Relaxed structures from a DFT study of an O vacancy in amorphous In-Zn oxide (In:Zn = 5:1)

They can include metastable forms and reference structures, such as a clean host or a free molecule. Learned potentials proposed many of the starting structures, and made any amorphous part.

A periodic cell (In60O101Zn12, charge +2), relaxed in r2SCAN:
173
Lattice="13.3101 0 0 0 13.3101 0 0 0 13.3101" pbc="T T T"
In 2.688 8.796 0.025
O 12.095 12.582 0.022
In 12.994 10.308 0.206
O 6.72 0.265 0.409
In 9.854 2.529 0.44
In 5.714 2.156 0.468
O 3.622 2.31 0.536
O 2.905 12.726 0.478
Zn 11.179 6.88 0.642
In 7.952 5.138 0.684
In 13.248 3.883 0.94
O 8.127 9.026 0.872
O 0.236 1.812 0.962
In 3.349 5.415 1.043
O 9.672 11.848 0.999
In 6.141 9.89 1.186
In 2.14 1.137 1.337
O 7.716 3.116 1.269
O 1.363 9.973 1.39
O 4.074 9.59 1.483
In 9.99 9.885 1.534
O 9.518 6.162 1.699
O 11.231 3.493 1.833
In 8.116 13.032 1.8
O 2.577 7.247 1.919
O 9.946 1.028 2.022
O 6.697 6.204 1.951
In 3.012 11.341 1.983
In 11.455 12.767 1.982
O 11.987 10.696 2.178
O 6.984 11.363 2.415
O 12.041 6.76 2.528
O 5.44 1.867 2.624
O 1.018 4.636 2.597
In 8.056 7.649 2.661
O 4.179 4.89 2.881
O 1.35 12.275 2.853
In 0.801 6.707 3.008
O 6.055 8.767 3.088
In 10.714 5.05 3.155
O 9.71 8.788 3.218
In 7.505 2.726 3.302
In 3.91 8.263 3.291
O 2.171 1.829 3.374
In 0.428 10.392 3.397
O 4.344 11.846 3.587
O 12.211 0.375 3.695
O 7.619 0.673 3.667
In 10.952 2.106 3.677
In 4.006 3.003 3.672
In 5.958 5.682 3.802
In 5.481 0.24 3.997
O 9.302 3.504 4.062
O 2.491 9.587 4.126
O 13.298 8.503 4.214
In 6.399 10.557 4.239
In 0.88 3.434 4.32
In 11.289 7.969 4.281
In 0.887 0.103 4.494
O 12.148 3.78 4.457
O 6.2 3.774 4.572
O 7.592 6.842 4.629
O 1.847 6.521 4.814
O 4.704 6.982 4.926
O 10.682 6.035 5
O 9.712 11.723 4.963
O 13.157 11.484 5.201
O 10.202 1.131 5.419
O 4.63 1.667 5.362
O 2.735 3.71 5.372
In 3.348 11.151 5.4
O 6.444 12.339 5.426
In 8.377 13.269 5.615
In 11.431 12.646 5.679
O 0.597 1.834 5.785
Zn 6.224 8.078 5.761
In 1.544 8.289 5.846
O 4.945 9.87 5.796
O 7.439 9.678 5.863
O 2.39 12.946 5.883
In 3.369 5.616 6.019
O 10.21 8.467 6.004
Zn 9.34 2.946 6.057
Zn 11.833 4.912 6.237
In 8.948 6.581 6.237
In 2.699 1.676 6.337
In 6.016 2.888 6.517
In 9.336 10.312 6.468
O 7.806 1.773 6.597
O 2.013 10.159 6.762
O 8.109 4.641 7.033
Zn 13.307 10.457 6.974
O 10.903 3.388 7.138
O 13.195 8.289 7.2
In 6.203 11.031 7.226
Zn 12.381 1.948 7.278
O 4.887 4.575 7.274
O 2.676 7.048 7.4
O 7.072 7.315 7.41
O 11.967 0.076 7.542
O 13.288 5.123 7.495
O 11.389 10.686 7.472
O 8.219 11.948 7.467
O 4.462 12.154 7.611
O 10.398 6.434 7.833
In 11.142 8.461 7.946
O 3.269 1.812 8.271
In 6.515 5.523 8.359
In 2.587 11.378 8.395
O 5.893 1.998 8.525
O 9.209 9.407 8.496
Zn 7.793 1.432 8.572
In 9.688 4.575 8.576
In 0.451 6.78 8.613
O 0.14 2.232 8.893
In 4.703 0.34 9.049
In 3.639 7.944 9.001
O 0.544 10.987 8.951
Zn 12.98 4.034 9.12
Zn 4.383 3.363 9.184
In 7.465 8.377 9.177
In 11.99 12.055 9.156
O 3.822 9.936 9.252
O 6.653 10.327 9.271
In 8.631 11.37 9.514
O 8.655 2.901 9.59
O 8.215 5.693 9.731
O 8.572 0.205 9.829
In 1.819 1.631 9.845
O 5.465 7.322 9.803
O 12.223 8.423 9.823
O 11.133 3.813 9.916
O 2.776 12.895 9.861
O 1.787 7.708 9.959
O 5.639 4.584 10.055
O 13.29 5.535 10.398
In 10.246 1.88 10.547
O 2.944 3.271 10.474
In 0.718 9.44 10.528
O 10.672 10.947 10.518
O 11.59 0.257 10.691
O 5.586 12.692 10.676
In 5.035 10.646 10.842
In 7.452 3.903 11.045
O 8.585 8.535 10.99
In 10.71 8.805 11.191
Zn 8.644 6.615 11.415
In 5.097 6.064 11.584
In 7.294 0.249 11.671
In 11.361 4.869 11.667
O 0.377 11.108 11.73
O 8.315 11.553 11.7
O 1.405 0.887 11.765
O 6.491 2.241 11.818
O 3.148 10.356 11.901
In 2.201 12.232 11.864
In 1.108 6.301 11.985
O 10.474 6.786 11.988
O 7.09 5.848 12.241
In 10.281 12.329 12.159
O 9.368 0.983 12.346
Zn 3.209 3.38 12.304
Zn 7.877 9.751 12.302
In 12.8 1.031 12.396
O 11.595 2.736 12.371
O 5.965 9.715 12.437
O 9.231 4.155 12.45
O 3.324 6.928 12.479
O 0.74 8.353 12.47
O 4.737 4.553 13.018
O 1.767 4.611 13.144
O 12.563 5.597 13.23
O 11.2 9.178 13.234

A periodic cell (In60O101Zn12, charge +2), relaxed in r2SCAN:
173
Lattice="13.3101 0 0 0 13.3101 0 0 0 13.3101" pbc="T T T"
In 2.662 8.724 0.095
O 12.045 12.552 0.072
In 12.946 10.308 0.278
O 6.688 0.351 0.392
In 5.636 2.221 0.492
In 9.843 2.495 0.484
O 2.909 12.638 0.524
Zn 11.175 6.862 0.692
O 3.533 2.256 0.764
In 7.941 5.122 0.78
O 8.098 9 0.908
O 0.212 1.761 0.999
In 13.219 3.829 1.014
O 9.616 11.832 1.034
In 3.353 5.369 1.096
In 6.108 9.854 1.216
O 7.671 3.093 1.284
O 1.315 9.935 1.447
In 2.062 0.981 1.467
O 4.047 9.539 1.523
In 9.945 9.868 1.58
O 9.502 6.152 1.761
In 8.047 13.034 1.802
O 11.2 3.465 1.883
O 6.666 6.169 2.033
O 2.558 7.214 1.954
In 11.395 12.751 2.032
O 9.894 1.011 2.063
In 2.978 11.274 2.067
O 11.939 10.687 2.238
O 6.924 11.365 2.416
O 12.021 6.746 2.57
O 5.431 1.841 2.665
O 0.981 4.611 2.656
In 8.017 7.633 2.727
O 1.29 12.32 2.815
O 4.157 4.855 2.938
In 0.78 6.688 3.039
O 6.052 8.755 3.113
In 10.693 5.028 3.206
In 7.469 2.686 3.333
O 9.676 8.775 3.267
In 3.887 8.242 3.351
In 0.394 10.382 3.442
O 2.101 1.796 3.461
O 4.324 11.824 3.629
O 12.146 0.358 3.748
O 7.593 0.63 3.702
In 10.895 2.087 3.747
In 3.955 2.954 3.685
In 5.946 5.623 3.892
In 5.452 0.219 4.041
O 9.261 3.487 4.098
O 2.47 9.629 4.121
In 11.264 7.953 4.321
O 13.276 8.488 4.262
In 6.38 10.541 4.257
In 0.837 3.417 4.387
In 0.828 0.083 4.522
O 12.105 3.76 4.503
O 6.189 3.711 4.617
O 7.573 6.815 4.688
O 1.856 6.526 4.83
O 4.684 6.976 4.937
O 10.666 6.019 5.044
O 9.68 11.71 5.021
O 13.111 11.47 5.228
O 4.581 1.634 5.403
O 2.699 3.687 5.414
O 10.139 1.121 5.492
In 3.355 11.141 5.471
O 6.408 12.304 5.473
In 11.388 12.643 5.738
In 8.328 13.252 5.667
O 0.526 1.809 5.84
Zn 6.21 8.041 5.802
O 4.928 9.798 5.783
O 2.355 12.921 5.841
In 1.511 8.258 5.889
O 7.428 9.651 5.882
In 3.364 5.596 6.04
Zn 9.265 2.962 6.123
O 10.199 8.447 6.053
Zn 11.798 4.883 6.291
In 8.941 6.567 6.29
In 2.634 1.641 6.356
In 9.318 10.286 6.512
O 7.721 1.764 6.645
In 5.899 2.857 6.597
O 1.964 10.126 6.773
Zn 13.27 10.431 7
O 8.159 4.629 7.087
O 5.005 4.698 7.111
O 10.882 3.348 7.189
Zn 12.368 1.916 7.348
O 13.174 8.245 7.251
In 6.19 10.935 7.251
O 2.634 6.999 7.443
O 13.269 5.074 7.542
O 7.07 7.288 7.456
O 11.369 10.655 7.52
O 8.178 11.911 7.515
O 11.941 0.041 7.608
O 4.387 11.99 7.569
O 10.425 6.411 7.871
In 11.134 8.437 8.001
O 3.181 1.554 8.27
In 6.496 5.478 8.395
O 9.197 9.373 8.541
In 2.542 11.23 8.47
Zn 7.788 1.393 8.599
O 5.867 1.879 8.625
In 9.701 4.57 8.624
In 0.439 6.732 8.653
In 4.627 0.19 8.985
O 0.136 2.18 8.983
O 0.502 10.896 9.009
In 3.632 7.82 9.064
Zn 12.968 3.98 9.16
In 7.473 8.312 9.233
In 11.969 12.001 9.214
O 3.831 9.816 9.27
O 6.634 10.257 9.305
O 8.643 2.881 9.628
In 8.595 11.329 9.555
O 8.236 5.72 9.784
O 8.569 0.178 9.862
In 1.835 1.498 9.863
O 5.458 7.227 9.863
O 12.216 8.376 9.886
O 2.772 12.717 9.934
O 11.119 3.779 9.969
O 1.776 7.622 10.03
O 5.738 4.548 10.145
Zn 4.969 2.789 10.161
O 13.291 5.465 10.452
In 10.237 1.84 10.568
In 0.719 9.367 10.612
O 10.633 10.914 10.573
O 5.576 12.626 10.641
O 11.558 0.211 10.741
O 3.175 2.851 10.697
In 4.996 10.583 10.862
In 7.572 3.938 11.124
O 8.582 8.529 11.05
In 10.708 8.785 11.249
Zn 8.64 6.627 11.499
In 7.239 0.234 11.664
O 6.345 2.257 11.703
In 11.371 4.837 11.716
In 5.106 5.974 11.664
O 8.268 11.547 11.737
O 1.363 0.782 11.785
O 0.331 11.045 11.787
O 3.084 10.235 11.902
In 2.173 12.141 11.932
In 1.09 6.247 12.04
O 10.48 6.757 12.043
In 10.232 12.317 12.199
O 7.096 5.843 12.335
Zn 7.849 9.744 12.345
O 9.311 0.985 12.367
In 12.779 0.988 12.433
O 11.575 2.696 12.417
Zn 3.043 3.225 12.498
O 9.236 4.145 12.522
O 0.734 8.273 12.54
O 5.936 9.694 12.469
O 3.35 6.83 12.564
O 4.74 4.407 13.094
O 1.745 4.56 13.204
O 12.557 5.55 13.291
O 11.178 9.146 13.299

A periodic cell (In60O101Zn12, charge +2), relaxed in HSE06:
173
Lattice="13.3101 0 0 0 13.3101 0 0 0 13.3101" pbc="T T T"
In 2.655 8.771 0.074
O 12.03 12.585 0.076
In 12.947 10.4 0.274
O 6.705 0.326 0.385
In 5.67 2.171 0.495
In 9.855 2.479 0.485
O 2.855 12.679 0.539
O 3.599 2.268 0.669
In 7.906 5.099 0.792
Zn 11.125 6.653 0.763
O 0.266 1.806 0.932
O 8.093 8.998 0.928
In 13.245 3.84 1.045
In 3.397 5.441 1.082
O 9.602 11.841 1.072
In 6.096 9.843 1.225
O 7.63 3.084 1.301
In 2.115 1.072 1.417
O 1.307 9.947 1.425
O 4.031 9.556 1.543
In 9.948 9.87 1.552
O 9.478 6.063 1.809
In 8.031 13.015 1.814
O 11.215 3.446 1.883
O 6.672 6.176 2.047
O 2.558 7.212 1.995
In 2.967 11.299 2.047
In 11.363 12.74 2.033
O 9.885 1.016 2.066
O 11.939 10.691 2.232
O 6.9 11.353 2.419
O 12.029 6.677 2.593
O 5.403 1.811 2.673
O 0.958 4.601 2.695
In 8.017 7.628 2.731
O 4.176 4.842 2.91
O 1.286 12.244 2.864
In 0.792 6.668 3.075
O 6.04 8.753 3.119
In 10.693 4.966 3.25
O 9.719 8.718 3.199
In 7.463 2.663 3.339
O 2.124 1.809 3.416
In 3.886 8.257 3.353
In 0.383 10.36 3.439
O 4.311 11.81 3.628
O 12.147 0.34 3.729
O 7.576 0.618 3.697
In 10.892 2.051 3.75
In 3.969 2.965 3.691
In 5.94 5.624 3.891
In 5.427 0.208 4.049
O 9.262 3.443 4.1
O 13.257 8.47 4.248
O 2.452 9.568 4.174
In 11.259 7.914 4.313
In 6.355 10.544 4.257
In 0.846 3.389 4.392
In 0.827 0.055 4.513
O 12.109 3.708 4.517
O 6.198 3.713 4.601
O 7.574 6.813 4.691
O 1.815 6.5 4.886
O 4.673 6.964 4.926
O 9.668 11.698 5.038
O 10.664 5.995 5.054
O 13.106 11.464 5.231
O 4.591 1.645 5.401
O 2.707 3.682 5.409
O 10.135 1.084 5.483
In 3.337 11.118 5.467
O 6.4 12.307 5.464
In 11.381 12.611 5.735
In 8.319 13.239 5.663
O 0.562 1.78 5.816
Zn 6.215 8.038 5.797
O 4.927 9.813 5.787
O 2.389 12.922 5.786
In 1.51 8.262 5.892
O 7.416 9.661 5.871
O 10.19 8.435 6.03
Zn 9.282 2.925 6.129
In 3.365 5.592 6.052
In 2.653 1.619 6.342
Zn 11.798 4.862 6.305
In 8.939 6.557 6.293
In 9.305 10.27 6.512
O 7.717 1.758 6.644
In 5.906 2.857 6.589
O 1.971 10.125 6.799
Zn 13.271 10.435 7.009
O 8.16 4.636 7.105
O 5.026 4.695 7.102
O 10.879 3.335 7.203
In 6.19 10.95 7.24
O 13.18 8.236 7.258
Zn 12.393 1.898 7.358
O 2.659 6.996 7.459
O 7.067 7.285 7.473
O 11.359 10.644 7.498
O 8.168 11.902 7.504
O 11.951 0.026 7.584
O 13.268 5.078 7.553
O 4.389 11.974 7.597
O 10.402 6.415 7.867
In 11.128 8.43 7.977
O 3.169 1.52 8.254
In 6.515 5.474 8.396
O 9.191 9.366 8.524
In 2.547 11.21 8.501
Zn 7.776 1.409 8.613
O 5.849 1.875 8.618
In 9.704 4.566 8.624
In 0.482 6.722 8.629
In 4.623 0.182 8.988
O 0.158 2.202 8.976
O 0.486 10.906 9.01
In 3.625 7.843 9.08
Zn 12.975 3.997 9.18
In 7.466 8.341 9.219
In 11.951 12.011 9.189
O 3.822 9.822 9.337
O 6.634 10.271 9.297
In 8.583 11.345 9.545
O 8.67 2.868 9.652
O 8.262 5.683 9.809
O 8.523 0.165 9.866
In 1.848 1.512 9.853
O 5.446 7.245 9.867
O 12.154 8.396 9.881
O 2.775 12.718 9.927
O 11.121 3.814 9.978
O 1.752 7.679 9.993
O 5.765 4.57 10.145
Zn 4.983 2.815 10.156
O 0.013 5.494 10.458
O 10.6 10.961 10.502
In 10.246 1.85 10.605
In 0.633 9.362 10.595
O 11.55 0.218 10.727
O 3.182 2.859 10.676
O 5.572 12.64 10.653
In 5.012 10.609 10.894
O 8.572 8.515 11.034
In 7.584 3.941 11.129
In 10.67 8.819 11.23
Zn 8.666 6.62 11.505
In 7.252 0.226 11.661
O 1.337 0.772 11.739
O 6.367 2.268 11.719
In 11.361 4.844 11.714
In 5.137 6.027 11.656
O 8.282 11.535 11.743
O 0.377 11.043 11.782
In 2.185 12.165 11.921
O 3.163 10.322 11.991
In 1.092 6.264 12.054
O 10.497 6.786 12.12
In 10.236 12.293 12.191
O 7.116 5.848 12.346
O 9.315 0.963 12.374
In 12.777 0.993 12.414
O 11.539 2.666 12.381
Zn 7.854 9.732 12.352
Zn 3.092 3.331 12.463
O 0.743 8.274 12.517
O 5.949 9.699 12.486
O 9.23 4.135 12.551
O 3.371 6.901 12.565
O 4.734 4.498 13.06
O 1.773 4.623 13.234
O 11.113 9.468 13.152
O 12.552 5.488 13.283

A periodic cell (In60O101Zn12, charge +2), relaxed in r2SCAN:
173
Lattice="13.3101 0 0 0 13.3101 0 0 0 13.3101" pbc="T T T"
O 12.497 5.622 0.116
O 11.157 9.145 0.222
O 12.23 12.667 0.193
In 2.53 8.608 0.34
In 12.868 10.43 0.362
O 6.692 0.386 0.537
In 10.099 2.44 0.468
In 5.673 2.336 0.55
O 3.093 12.737 0.624
In 8.064 5.152 0.749
Zn 11.223 7.026 0.814
O 0.713 1.925 0.85
In 5.816 8.407 0.945
O 8.091 8.917 0.853
O 9.723 11.991 0.864
In 0.024 3.906 1.03
In 3.38 5.432 1.029
O 7.377 3.297 1.475
O 1.229 9.986 1.511
O 2.156 7.019 1.641
In 2.264 0.927 1.739
O 6.726 6.394 1.823
O 4.004 9.191 1.849
In 9.686 10.114 1.773
O 9.559 6.112 1.867
In 8.076 13.036 1.88
O 11.315 3.444 2.027
In 3.073 11.155 2.037
O 9.852 1.089 2.123
In 11.428 12.836 2.089
O 4.44 1.697 2.238
O 11.895 10.821 2.38
O 12.035 6.823 2.745
O 0.923 4.657 2.839
In 8.214 7.66 2.778
O 8.007 11.209 2.769
O 1.374 12.481 2.788
O 4.23 4.953 2.853
In 0.793 6.764 3.115
O 6.248 8.639 3.116
O 4.779 11.754 3.084
In 10.836 5.098 3.285
O 9.826 8.799 3.328
In 7.688 2.819 3.432
In 0.398 10.501 3.506
O 7.261 0.82 3.62
O 1.997 1.96 3.554
In 3.865 3.14 3.731
In 6.035 5.718 3.682
O 12.187 0.467 3.825
In 10.939 2.164 3.809
In 5.121 0.255 3.931
In 3.889 8.437 3.853
In 6.403 10.584 3.916
O 2.447 10.078 3.984
O 9.381 3.622 4.228
O 0.019 8.588 4.428
O 6.195 3.796 4.5
In 11.336 8.037 4.505
In 0.931 0.179 4.566
In 0.893 3.456 4.588
O 7.758 6.685 4.647
O 12.168 3.699 4.706
O 2.283 7.073 4.666
O 4.965 6.905 5.033
O 9.656 11.806 5.057
O 4.61 1.815 5.237
O 10.805 6.051 5.184
O 13.2 11.656 5.304
O 6.241 12.312 5.312
O 2.911 13.083 5.255
O 9.956 1.159 5.421
O 4.801 9.718 5.404
O 2.769 3.925 5.458
In 8.139 13.273 5.523
In 3.301 11.122 5.596
Zn 6.495 7.968 5.712
In 11.352 12.737 5.731
O 7.328 9.718 5.791
O 0.853 1.779 6.078
In 3.523 5.746 6.054
Zn 9.268 2.905 6.248
In 1.384 8.233 6.206
O 10.068 8.485 6.163
Zn 11.827 4.8 6.369
In 9.061 6.52 6.364
In 5.95 2.941 6.469
In 9.197 10.387 6.473
In 2.953 1.4 6.6
O 7.624 1.734 6.753
O 1.9 10.193 6.88
In 6.129 10.933 7.049
O 8.236 4.627 7.117
Zn 13.22 10.616 7.101
O 10.888 3.281 7.297
O 5 4.642 7.346
O 12.925 8.325 7.293
Zn 12.475 1.937 7.353
O 2.785 7.097 7.389
O 7.947 12.033 7.415
O 12.082 0.076 7.525
O 7.28 7.328 7.492
O 11.258 10.777 7.523
O 13.237 5.036 7.645
O 4.329 11.77 7.583
O 4.663 1.889 7.955
O 10.567 6.46 8.111
In 10.895 8.709 8.133
O 2.542 0.192 8.365
In 6.581 5.592 8.472
Zn 8.019 1.047 8.583
O 8.963 9.661 8.554
In 9.723 4.508 8.705
In 2.512 11.235 8.695
In 12.894 6.734 8.782
In 4.746 0.035 9.029
O 13.217 2.163 9.134
Zn 4.371 3.5 9.103
O 0.406 11.041 9.077
In 11.694 12.15 9.214
Zn 12.902 3.973 9.3
In 7.286 8.504 9.281
O 6.306 10.361 9.295
O 9.591 13.253 9.347
In 3.262 7.395 9.372
In 8.275 11.538 9.51
O 8.587 2.653 9.598
O 3.152 9.473 9.726
O 6.709 0.054 9.762
In 1.637 1.389 9.766
O 5.503 7.259 9.762
O 1.214 7.523 9.816
O 8.273 5.527 9.871
O 11.952 8.431 9.958
O 11.009 3.709 10.142
O 5.724 4.448 10.071
O 2.915 2.945 10.167
In 10.383 1.718 10.383
O 3.772 12.082 10.444
O 12.927 5.432 10.574
In 0.596 9.38 10.552
O 10.788 10.867 10.811
O 11.809 0.251 10.893
O 3.126 5.892 10.921
O 8.497 8.583 11.047
In 4.716 10.156 10.963
In 7.538 3.792 11.077
Zn 8.526 6.676 11.452
In 10.597 8.816 11.494
O 1.544 0.557 11.61
In 5.132 6.017 11.591
O 8.188 11.684 11.661
In 7.338 0.364 11.849
Zn 3.013 3.832 11.805
In 1.044 6.253 11.837
O 6.454 2.244 11.906
In 11.27 4.852 11.899
O 0.505 10.974 11.904
In 2.352 12.013 12.136
O 9.411 1.02 12.243
O 10.317 6.767 12.186
In 10.374 12.368 12.182
O 7.078 5.653 12.29
O 5.985 9.314 12.336
O 0.847 8.22 12.43
Zn 7.79 9.894 12.44
In 13.06 1.021 12.499
O 3.319 10.219 12.57
O 11.877 2.772 12.656
O 9.272 4.024 12.656
O 4.47 3.996 13.136
O 1.758 4.646 13.082
O 4.374 7.068 13.292

A periodic cell (In60O101Zn12, charge +2), relaxed in r2SCAN:
173
Lattice="13.3101 0 0 0 13.3101 0 0 0 13.3101" pbc="T T T"
O 4.238 3.65 0.15
O 12.314 5.56 0.237
O 11.069 9.176 0.213
In 2.477 8.606 0.318
O 12.181 12.779 0.283
O 1.244 2.151 0.43
O 6.67 0.33 0.512
In 10.123 2.445 0.496
In 12.765 10.467 0.455
O 3.087 12.619 0.543
In 5.703 2.244 0.616
In 8.049 5.109 0.76
Zn 11.151 7.047 0.808
O 8.012 8.867 0.778
In 5.797 8.419 0.87
O 9.692 11.984 0.874
In 0.027 3.926 0.999
In 3.417 5.424 1.09
O 7.426 3.224 1.479
O 1.186 9.982 1.488
O 4.009 9.352 1.627
In 2.37 0.9 1.695
In 9.562 10.086 1.72
O 6.694 6.305 1.843
O 9.535 6.099 1.875
O 2.455 7.179 1.941
In 8.039 13.029 1.896
O 11.357 3.379 2.078
In 3.017 11.174 2.082
O 9.793 1.096 2.163
In 11.32 12.828 2.168
O 4.458 1.543 2.348
O 11.857 10.826 2.419
O 12.036 6.852 2.724
O 7.897 11.167 2.716
O 1.37 12.521 2.737
O 0.921 4.679 2.788
In 8.138 7.618 2.766
O 4.203 4.908 2.924
O 6.152 8.616 3.018
In 0.787 6.777 3.092
In 10.859 5.096 3.26
O 9.751 8.782 3.272
O 4.635 11.724 3.287
O 1.933 1.975 3.463
In 7.718 2.788 3.454
In 0.367 10.501 3.524
O 7.262 0.794 3.642
In 3.794 8.333 3.648
In 6.026 5.651 3.728
O 12.167 0.482 3.844
In 3.866 3.074 3.753
In 10.94 2.18 3.882
O 2.413 10.01 3.928
In 6.341 10.527 3.932
In 5.137 0.242 4.036
O 9.388 3.635 4.247
In 11.3 8.057 4.435
O 13.293 8.607 4.419
In 0.919 0.198 4.539
O 6.184 3.711 4.494
In 0.887 3.483 4.557
O 12.174 3.756 4.721
O 7.699 6.706 4.652
O 2.195 7.007 4.683
O 4.891 6.913 4.935
O 9.681 11.83 5.017
O 10.78 6.08 5.145
O 4.583 1.793 5.341
O 4.777 9.623 5.323
O 13.198 11.678 5.287
O 6.289 12.287 5.329
O 2.858 13.088 5.276
O 9.962 1.183 5.502
O 2.751 3.872 5.46
In 3.361 11.114 5.479
In 8.159 13.29 5.555
Zn 6.363 7.986 5.715
O 7.302 9.713 5.802
In 11.363 12.727 5.794
O 0.814 1.802 6.042
In 3.499 5.728 6
O 10.092 8.519 6.114
In 1.397 8.259 6.159
Zn 9.242 2.948 6.297
In 9.041 6.555 6.334
Zn 11.813 4.879 6.378
In 9.195 10.387 6.42
In 5.887 2.971 6.547
In 2.892 1.428 6.626
O 7.577 1.754 6.776
O 1.906 10.236 6.783
O 8.279 4.645 7.124
Zn 13.254 10.611 7.109
In 6.169 10.966 7.097
O 5.098 4.793 7.168
Zn 12.471 1.983 7.341
O 10.907 3.328 7.311
O 2.692 7.031 7.344
O 12.963 8.382 7.3
O 7.276 7.341 7.437
O 8.026 12.032 7.409
O 11.303 10.82 7.51
O 4.376 11.869 7.509
O 12.127 0.11 7.56
O 13.225 5.118 7.656
O 4.554 2.026 8.11
O 10.548 6.502 8.065
In 10.939 8.712 8.089
O 2.525 0.194 8.347
In 6.589 5.586 8.431
O 9.036 9.645 8.517
Zn 8.018 1.076 8.593
In 2.558 11.222 8.601
In 9.757 4.569 8.72
In 13.02 6.827 8.792
In 4.734 0.071 9.016
O 13.268 2.236 9.099
O 0.48 11.023 9.125
In 3.378 7.472 9.213
In 7.352 8.506 9.213
O 3.627 9.503 9.189
In 11.763 12.161 9.228
Zn 12.917 4.036 9.288
O 6.449 10.41 9.271
O 9.599 13.307 9.336
In 8.411 11.525 9.508
O 8.621 2.691 9.597
Zn 4.337 3.311 9.636
O 6.693 0.113 9.749
O 5.625 7.263 9.729
In 1.615 1.35 9.768
O 1.338 7.697 9.799
O 8.272 5.55 9.876
O 11.976 8.462 9.961
O 5.754 4.437 10.06
O 11.049 3.746 10.178
In 10.393 1.742 10.372
O 3.773 12.07 10.406
O 2.849 2.767 10.612
O 13.01 5.499 10.567
O 3.232 5.965 10.687
In 0.579 9.396 10.702
In 4.75 10.159 10.793
O 10.7 10.917 10.757
O 11.812 0.271 10.9
O 8.466 8.613 11.039
In 7.579 3.803 11.089
O 1.446 0.362 11.52
In 5.142 6.058 11.491
Zn 8.486 6.701 11.468
In 10.571 8.843 11.459
In 1.325 6.251 11.619
O 8.194 11.724 11.656
In 7.335 0.389 11.818
O 6.463 2.278 11.933
In 11.301 4.921 11.891
O 2.951 9.905 11.986
O 0.316 10.993 11.982
O 10.295 6.806 12.147
In 2.302 11.89 12.071
O 9.423 1.054 12.248
In 10.369 12.404 12.195
O 7.048 5.636 12.302
O 5.888 9.458 12.329
Zn 7.726 9.935 12.385
In 13.095 1.002 12.504
Zn 2.625 3.161 12.466
O 0.799 8.056 12.502
O 9.302 4.029 12.666
O 11.978 2.751 12.77
O 1.759 4.845 13.145
O 4.382 6.995 13.256
